Relaxed structures from a DFT study of AlH2F adsorbed on Al-terminated γ-TiAl(110)

They can include metastable forms and reference structures, such as a clean host or a free molecule. Learned potentials proposed many of the starting structures, and made any amorphous part.

A slab (Al49FH2Ti36), relaxed in rev-vdW-DF2 with the first 48 atoms held:
88
Lattice="12.1905 0 0 -4.0635 11.2331 0 0 0 25" pbc="T T F"
Al 0 1.404 6
Al 4.064 1.404 6
Al 8.127 1.404 6
Al 0 4.212 6
Al 4.064 4.212 6
Al 8.127 4.212 6
Al 0 7.021 6
Al 4.064 7.021 6
Al 8.127 7.021 6
Al 0 9.829 6
Al 4.064 9.829 6
Al 8.127 9.829 6
Ti 2.032 0 7.404
Ti 6.095 0 7.404
Ti 10.159 0 7.404
Ti 2.032 2.808 7.404
Ti 6.095 2.808 7.404
Ti 10.159 2.808 7.404
Ti -2.032 5.617 7.404
Ti 2.032 5.617 7.404
Ti 6.095 5.617 7.404
Ti -2.032 8.425 7.404
Ti 2.032 8.425 7.404
Ti 6.095 8.425 7.404
Al 0 1.404 8.808
Al 4.064 1.404 8.808
Al 8.127 1.404 8.808
Al 0 4.212 8.808
Al 4.064 4.212 8.808
Al 8.127 4.212 8.808
Al 0 7.021 8.808
Al 4.064 7.021 8.808
Al 8.127 7.021 8.808
Al 0 9.829 8.808
Al 4.064 9.829 8.808
Al 8.127 9.829 8.808
Ti 2.032 0 10.212
Ti 6.095 0 10.212
Ti 10.159 0 10.212
Ti 2.032 2.808 10.212
Ti 6.095 2.808 10.212
Ti 10.159 2.808 10.212
Ti -2.032 5.617 10.212
Ti 2.032 5.617 10.212
Ti 6.095 5.617 10.212
Ti -2.032 8.425 10.212
Ti 2.032 8.425 10.212
Ti 6.095 8.425 10.212
Al 0 1.401 11.635
Al 4.06 1.399 11.633
Al 8.13 1.409 11.63
Al 0.002 4.218 11.638
Al 4.06 4.208 11.629
Al 8.128 4.217 11.635
Al 0.005 7.019 11.642
Al 4.069 7.023 11.639
Al 8.121 7.023 11.639
Al 0.003 9.827 11.64
Al 4.068 9.834 11.636
Al 8.124 9.824 11.637
Ti 2.026 2.804 13.039
Ti 6.089 2.81 13.032
Ti 10.17 2.808 13.044
Ti 6.086 5.616 13.034
Ti 6.112 11.232 13.046
Ti 6.098 0.005 13.057
Ti 2.061 5.619 13.065
Ti 10.152 5.623 13.063
Ti -2.027 8.42 13.063
Ti 2.048 8.423 13.055
Ti 6.067 8.436 13.08
Ti -2.039 11.224 13.055
Al 8.123 1.428 14.347
Al 0.003 1.405 14.375
Al 4.062 1.399 14.358
Al 0.007 4.217 14.363
Al 4.059 4.185 14.351
Al 8.122 4.216 14.363
Al 0.021 7.021 14.375
Al 8.115 7.022 14.364
Al 0.013 9.826 14.374
Al 8.145 9.824 14.376
Al 4.001 6.979 14.498
Al 3.963 9.897 14.491
Al 5.807 8.615 15.857
H 4.476 9.774 16.142
F 4.62 7.218 16.246
H 6.725 8.84 17.142

A slab (Al49FH2Ti36), relaxed in rev-vdW-DF2 with the first 48 atoms held:
88
Lattice="12.1905 0 0 -4.0635 11.2331 0 0 0 25" pbc="T T F"
Al 0 1.404 6
Al 4.064 1.404 6
Al 8.127 1.404 6
Al 0 4.212 6
Al 4.064 4.212 6
Al 8.127 4.212 6
Al 0 7.021 6
Al 4.064 7.021 6
Al 8.127 7.021 6
Al 0 9.829 6
Al 4.064 9.829 6
Al 8.127 9.829 6
Ti 2.032 0 7.404
Ti 6.095 0 7.404
Ti 10.159 0 7.404
Ti 2.032 2.808 7.404
Ti 6.095 2.808 7.404
Ti 10.159 2.808 7.404
Ti -2.032 5.617 7.404
Ti 2.032 5.617 7.404
Ti 6.095 5.617 7.404
Ti -2.032 8.425 7.404
Ti 2.032 8.425 7.404
Ti 6.095 8.425 7.404
Al 0 1.404 8.808
Al 4.064 1.404 8.808
Al 8.127 1.404 8.808
Al 0 4.212 8.808
Al 4.064 4.212 8.808
Al 8.127 4.212 8.808
Al 0 7.021 8.808
Al 4.064 7.021 8.808
Al 8.127 7.021 8.808
Al 0 9.829 8.808
Al 4.064 9.829 8.808
Al 8.127 9.829 8.808
Ti 2.032 0 10.212
Ti 6.095 0 10.212
Ti 10.159 0 10.212
Ti 2.032 2.808 10.212
Ti 6.095 2.808 10.212
Ti 10.159 2.808 10.212
Ti -2.032 5.617 10.212
Ti 2.032 5.617 10.212
Ti 6.095 5.617 10.212
Ti -2.032 8.425 10.212
Ti 2.032 8.425 10.212
Ti 6.095 8.425 10.212
Al -0.003 1.399 11.632
Al 4.069 1.411 11.633
Al 8.125 1.402 11.631
Al -0.002 4.209 11.627
Al 4.064 4.224 11.646
Al 8.13 4.214 11.631
Al -0.005 7.026 11.64
Al 8.135 7.028 11.645
Al 0.003 9.83 11.63
Al 4.061 9.818 11.635
Al 8.128 9.825 11.637
Al 4.061 7.008 11.652
Ti 2.041 0.009 13.022
Ti 6.108 0 13.041
Ti 2.035 2.808 13.04
Ti 6.095 2.82 13.046
Ti 10.157 2.801 13.029
Ti -2.015 5.622 13.023
Ti 6.075 11.219 13.044
Ti 1.969 5.62 13.085
Ti 6.145 5.624 13.094
Ti -2.017 8.436 13.076
Ti 2.022 8.408 13.062
Ti 6.088 8.405 13.067
Al 8.107 9.843 14.343
Al 0.016 9.85 14.336
Al -0.007 1.389 14.351
Al 4.071 1.408 14.358
Al 8.128 1.401 14.357
Al -0.017 4.18 14.358
Al 4.06 4.224 14.362
Al 8.149 4.194 14.361
Al 4.05 7.004 14.386
Al 4.056 9.814 14.371
Al 0.032 6.998 14.528
Al 8.087 7.003 14.55
Al -2.132 8.176 15.872
H 8.672 7.087 16.192
F -0.657 7.115 16.276
H -2.258 9.162 17.118

A slab (Al49FH2Ti36), relaxed in rev-vdW-DF2 with the first 48 atoms held:
88
Lattice="12.1905 0 0 -4.0635 11.2331 0 0 0 25" pbc="T T F"
Al 0 1.404 6
Al 4.064 1.404 6
Al 8.127 1.404 6
Al 0 4.212 6
Al 4.064 4.212 6
Al 8.127 4.212 6
Al 0 7.021 6
Al 4.064 7.021 6
Al 8.127 7.021 6
Al 0 9.829 6
Al 4.064 9.829 6
Al 8.127 9.829 6
Ti 2.032 0 7.404
Ti 6.095 0 7.404
Ti 10.159 0 7.404
Ti 2.032 2.808 7.404
Ti 6.095 2.808 7.404
Ti 10.159 2.808 7.404
Ti -2.032 5.617 7.404
Ti 2.032 5.617 7.404
Ti 6.095 5.617 7.404
Ti -2.032 8.425 7.404
Ti 2.032 8.425 7.404
Ti 6.095 8.425 7.404
Al 0 1.404 8.808
Al 4.064 1.404 8.808
Al 8.127 1.404 8.808
Al 0 4.212 8.808
Al 4.064 4.212 8.808
Al 8.127 4.212 8.808
Al 0 7.021 8.808
Al 4.064 7.021 8.808
Al 8.127 7.021 8.808
Al 0 9.829 8.808
Al 4.064 9.829 8.808
Al 8.127 9.829 8.808
Ti 2.032 0 10.212
Ti 6.095 0 10.212
Ti 10.159 0 10.212
Ti 2.032 2.808 10.212
Ti 6.095 2.808 10.212
Ti 10.159 2.808 10.212
Ti -2.032 5.617 10.212
Ti 2.032 5.617 10.212
Ti 6.095 5.617 10.212
Ti -2.032 8.425 10.212
Ti 2.032 8.425 10.212
Ti 6.095 8.425 10.212
Al -0.007 1.373 11.629
Al 4.067 1.42 11.629
Al 8.128 1.417 11.638
Al -0.006 4.185 11.608
Al 4.071 4.218 11.639
Al 0.015 7.017 11.602
Al 4.055 7.019 11.647
Al 0.018 9.848 11.61
Al 4.064 9.829 11.634
Al 8.121 4.241 11.654
Al 8.118 7.031 11.665
Al 8.117 9.793 11.658
Ti 6.08 0.054 13.031
Ti 1.993 2.77 13.021
Ti 10.174 2.794 13.036
Ti -1.943 5.618 13.031
Ti 1.979 5.565 12.994
Ti -1.896 8.429 13.032
Ti 2.024 8.439 13.008
Ti -2.004 11.21 13.037
Ti 6.087 11.201 13.032
Ti 6.107 2.86 13.067
Ti 6.044 5.682 13.165
Ti 5.978 8.401 13.285
Al 3.995 4.18 14.337
Al 8.328 7.02 14.333
Al 8.207 9.793 14.338
Al 3.926 9.877 14.347
Al -0.007 1.349 14.361
Al 4.056 1.426 14.355
Al 8.138 1.423 14.361
Al 0.008 4.173 14.363
Al 8.169 4.252 14.368
Al 0.065 7.011 14.371
Al 0.044 9.853 14.361
Al 3.707 6.935 14.501
H 5.619 8.931 15.046
Al 6.045 7.276 15.752
F 4.271 7.055 16.279
H 6.796 7.297 17.158

A slab (Al49FH2Ti36), relaxed in rev-vdW-DF2 with the first 48 atoms held:
88
Lattice="12.1905 0 0 -4.0635 11.2331 0 0 0 25" pbc="T T F"
Al 0 1.404 6
Al 4.064 1.404 6
Al 8.127 1.404 6
Al 0 4.212 6
Al 4.064 4.212 6
Al 8.127 4.212 6
Al 0 7.021 6
Al 4.064 7.021 6
Al 8.127 7.021 6
Al 0 9.829 6
Al 4.064 9.829 6
Al 8.127 9.829 6
Ti 2.032 0 7.404
Ti 6.095 0 7.404
Ti 10.159 0 7.404
Ti 2.032 2.808 7.404
Ti 6.095 2.808 7.404
Ti 10.159 2.808 7.404
Ti -2.032 5.617 7.404
Ti 2.032 5.617 7.404
Ti 6.095 5.617 7.404
Ti -2.032 8.425 7.404
Ti 2.032 8.425 7.404
Ti 6.095 8.425 7.404
Al 0 1.404 8.808
Al 4.064 1.404 8.808
Al 8.127 1.404 8.808
Al 0 4.212 8.808
Al 4.064 4.212 8.808
Al 8.127 4.212 8.808
Al 0 7.021 8.808
Al 4.064 7.021 8.808
Al 8.127 7.021 8.808
Al 0 9.829 8.808
Al 4.064 9.829 8.808
Al 8.127 9.829 8.808
Ti 2.032 0 10.212
Ti 6.095 0 10.212
Ti 10.159 0 10.212
Ti 2.032 2.808 10.212
Ti 6.095 2.808 10.212
Ti 10.159 2.808 10.212
Ti -2.032 5.617 10.212
Ti 2.032 5.617 10.212
Ti 6.095 5.617 10.212
Ti -2.032 8.425 10.212
Ti 2.032 8.425 10.212
Ti 6.095 8.425 10.212
Al -0.001 1.4 11.632
Al 4.065 1.408 11.634
Al 8.127 1.407 11.637
Al 0.002 4.21 11.639
Al 4.061 4.215 11.638
Al 8.131 4.211 11.641
Al 0.003 7.023 11.64
Al 4.06 7.018 11.638
Al 8.131 7.022 11.641
Al 0.001 9.832 11.632
Al 4.064 9.827 11.635
Al 8.126 9.825 11.636
Ti 2.031 0.004 13.034
Ti 2.04 2.81 13.035
Ti 2.041 8.423 13.038
Ti 2.039 11.231 13.041
Ti 6.088 11.23 13.043
Ti 6.088 2.816 13.059
Ti 10.171 2.806 13.065
Ti -2.023 5.616 13.058
Ti 2.011 5.617 13.076
Ti 6.104 5.616 13.058
Ti -2.019 8.426 13.064
Ti 6.088 8.418 13.059
Al 0.002 1.385 14.355
Al 4.063 1.408 14.367
Al 8.128 1.407 14.362
Al 4.066 4.214 14.375
Al 8.139 4.214 14.377
Al 4.068 7.015 14.375
Al 8.141 7.02 14.377
Al 0.003 9.847 14.355
Al 4.062 9.826 14.371
Al 8.129 9.826 14.359
Al -0.092 4.159 14.508
Al -0.09 7.076 14.51
Al 1.665 5.615 15.789
H 0.404 4.404 16.165
H 0.405 6.825 16.167
F 2.699 5.61 17.117

A slab (Al49FH2Ti36), relaxed in rev-vdW-DF2 with the first 48 atoms held:
88
Lattice="12.1905 0 0 -4.0635 11.2331 0 0 0 25" pbc="T T F"
Al 0 1.404 6
Al 4.064 1.404 6
Al 8.127 1.404 6
Al 0 4.212 6
Al 4.064 4.212 6
Al 8.127 4.212 6
Al 0 7.021 6
Al 4.064 7.021 6
Al 8.127 7.021 6
Al 0 9.829 6
Al 4.064 9.829 6
Al 8.127 9.829 6
Ti 2.032 0 7.404
Ti 6.095 0 7.404
Ti 10.159 0 7.404
Ti 2.032 2.808 7.404
Ti 6.095 2.808 7.404
Ti 10.159 2.808 7.404
Ti -2.032 5.617 7.404
Ti 2.032 5.617 7.404
Ti 6.095 5.617 7.404
Ti -2.032 8.425 7.404
Ti 2.032 8.425 7.404
Ti 6.095 8.425 7.404
Al 0 1.404 8.808
Al 4.064 1.404 8.808
Al 8.127 1.404 8.808
Al 0 4.212 8.808
Al 4.064 4.212 8.808
Al 8.127 4.212 8.808
Al 0 7.021 8.808
Al 4.064 7.021 8.808
Al 8.127 7.021 8.808
Al 0 9.829 8.808
Al 4.064 9.829 8.808
Al 8.127 9.829 8.808
Ti 2.032 0 10.212
Ti 6.095 0 10.212
Ti 10.159 0 10.212
Ti 2.032 2.808 10.212
Ti 6.095 2.808 10.212
Ti 10.159 2.808 10.212
Ti -2.032 5.617 10.212
Ti 2.032 5.617 10.212
Ti 6.095 5.617 10.212
Ti -2.032 8.425 10.212
Ti 2.032 8.425 10.212
Ti 6.095 8.425 10.212
Al -0.006 1.407 11.602
Al 0.011 4.24 11.608
Al 4.068 4.196 11.646
Al 8.119 4.201 11.646
Al 0.005 7.044 11.629
Al 4.065 7.018 11.638
Al 8.121 7.003 11.632
Al 4.061 9.839 11.639
Al 8.114 9.809 11.611
Al 0.003 9.854 11.65
Al 4.067 1.395 11.656
Al 8.135 1.404 11.658
Ti 1.966 2.816 13.018
Ti 10.241 2.859 13.004
Ti -1.998 5.637 13.03
Ti 2.026 5.638 13.036
Ti -2.058 8.428 13.032
Ti 6.112 8.389 13.048
Ti 2.029 8.454 13.026
Ti -2.136 11.221 13.017
Ti 6.135 11.225 13.021
Ti 6.104 2.758 13.142
Ti 6.079 5.578 13.064
Ti 6.145 0.021 13.239
Al 3.854 1.4 14.347
Al 8.171 4.218 14.344
Al -0.086 9.842 14.342
Al 4.176 9.819 14.349
Al -0.025 1.415 14.366
Al 4.019 4.187 14.37
Al 0.011 4.25 14.363
Al 4.049 7.02 14.364
Al 8.133 6.991 14.359
Al 0.006 7.063 14.36
Al 8.109 9.806 14.36
Al 8.519 1.488 14.524
H 2.603 10.787 14.977
Al 6.235 1.322 15.625
H 7.956 1.313 16.14
F 5.539 1.354 17.151

A slab (Al49FH2Ti36), relaxed in rev-vdW-DF2 with the first 48 atoms held:
88
Lattice="12.1905 0 0 -4.0635 11.2331 0 0 0 25" pbc="T T F"
Al 0 1.404 6
Al 4.064 1.404 6
Al 8.127 1.404 6
Al 0 4.212 6
Al 4.064 4.212 6
Al 8.127 4.212 6
Al 0 7.021 6
Al 4.064 7.021 6
Al 8.127 7.021 6
Al 0 9.829 6
Al 4.064 9.829 6
Al 8.127 9.829 6
Ti 2.032 0 7.404
Ti 6.095 0 7.404
Ti 10.159 0 7.404
Ti 2.032 2.808 7.404
Ti 6.095 2.808 7.404
Ti 10.159 2.808 7.404
Ti -2.032 5.617 7.404
Ti 2.032 5.617 7.404
Ti 6.095 5.617 7.404
Ti -2.032 8.425 7.404
Ti 2.032 8.425 7.404
Ti 6.095 8.425 7.404
Al 0 1.404 8.808
Al 4.064 1.404 8.808
Al 8.127 1.404 8.808
Al 0 4.212 8.808
Al 4.064 4.212 8.808
Al 8.127 4.212 8.808
Al 0 7.021 8.808
Al 4.064 7.021 8.808
Al 8.127 7.021 8.808
Al 0 9.829 8.808
Al 4.064 9.829 8.808
Al 8.127 9.829 8.808
Ti 2.032 0 10.212
Ti 6.095 0 10.212
Ti 10.159 0 10.212
Ti 2.032 2.808 10.212
Ti 6.095 2.808 10.212
Ti 10.159 2.808 10.212
Ti -2.032 5.617 10.212
Ti 2.032 5.617 10.212
Ti 6.095 5.617 10.212
Ti -2.032 8.425 10.212
Ti 2.032 8.425 10.212
Ti 6.095 8.425 10.212
Al -0.008 1.41 11.619
Al 4.059 1.387 11.644
Al 8.132 1.407 11.63
Al 0.005 4.231 11.63
Al 4.059 4.194 11.64
Al 8.128 4.211 11.635
Al 0.006 7.039 11.642
Al 4.07 7.011 11.628
Al 8.118 7.012 11.633
Al 4.09 9.832 11.616
Al 8.11 9.815 11.624
Al 0.005 9.837 11.664
Ti 1.992 2.797 13.05
Ti 10.195 2.832 13.026
Ti 6.086 5.583 13.039
Ti 2.102 8.437 13.028
Ti -2.129 11.223 13.043
Ti 6.107 11.222 13.027
Ti 6.091 2.784 13.055
Ti -2.027 5.642 13.051
Ti 2.038 5.629 13.051
Ti -2.093 8.431 13.062
Ti 6.071 8.411 13.054
Ti 2.099 11.225 13.091
H 2.54 9.823 14.194
Al 3.98 1.373 14.339
Al 8.245 1.436 14.329
Al -0.03 1.409 14.364
Al 0.002 4.242 14.366
Al 4.056 4.18 14.367
Al 8.139 4.21 14.352
Al 4.083 6.991 14.371
Al 8.1 7.002 14.365
Al 0.014 7.073 14.353
Al -0.106 9.839 14.375
Al 8.082 9.814 14.378
Al 4.33 9.805 14.651
Al 6.289 0.023 15.729
H 3.509 10.049 16.192
F 5.857 0.596 17.242
